Relaxed crystal structures

Li2GeTeO6 (R3), no spin, relaxed in r2SCAN:
{"group": "R3", "cell": {"a": 4.983, "c": 13.062}, "sites": [["Li", "3a", 0, 0, 0.29], ["Li", "3a", 0, 0, 0.7933], ["Ge", "3a", 0, 0, 0.0074], ["Te", "3a", 0, 0, 0.5052], ["O", "9b", 0.0452, 0.3423, 0.0803], ["O", "9b", 0.6518, 0.951, 0.5815]]}

Ag2GeTeO6 (R3), relaxed in r2SCAN:
{"group": "R3", "cell": {"a": 5.115, "c": 17.043}, "sites": [["Ag", "3a", 0, 0, 0], ["Ag", "3a", 0, 0, 0.2862], ["Ge", "3a", 0, 0, 0.4788], ["Te", "3a", 0, 0, 0.8062], ["O", "9b", 0.0096, 0.3891, 0.0786], ["O", "9b", 0.0504, 0.7169, 0.5388]]}

SrGe(BO3)2 (R-3), relaxed in r2SCAN:
{"group": "R-3", "cell": {"a": 4.78, "c": 16.407}, "sites": [["Sr", "3a", 0, 0, 0], ["Ge", "3b", 0, 0, 0.5], ["B", "6c", 0, 0, 0.2292], ["O", "18f", 0.02, 0.4158, 0.9008]]}
